Relaxed crystal structures

BaP2N4 (Ama2), relaxed in r2SCAN:
{"group": "Ama2", "cell": {"a": 8.365, "b": 8.563, "c": 5.122}, "sites": [["Ba", "4b", 0.25, 0.0147, 0], ["P", "8c", 0.0587, 0.1673, 0.4859], ["N", "4a", 0, 0, 0.3684], ["N", "4b", 0.25, 0.1671, 0.545], ["N", "8c", 0.031, 0.3011, 0.2631]]}

Ba2Si5N8 (R3m), relaxed in r2SCAN:
{"group": "R3m", "cell": {"a": 5.769, "c": 20.924}, "sites": [["Ba", "3a", 0, 0, 0.122], ["Ba", "3a", 0, 0, 0.5368], ["Si", "3a", 0, 0, 0.9627], ["Si", "3a", 0, 0, 0.8035], ["Si", "9b", 0.4987, 0.5013, 0.0267], ["N", "3a", 0, 0, 0.884], ["N", "3a", 0, 0, 0.3316], ["N", "9b", 0.8347, 0.1653, -0.0035], ["N", "9b", 0.507, 0.493, 0.107]]}
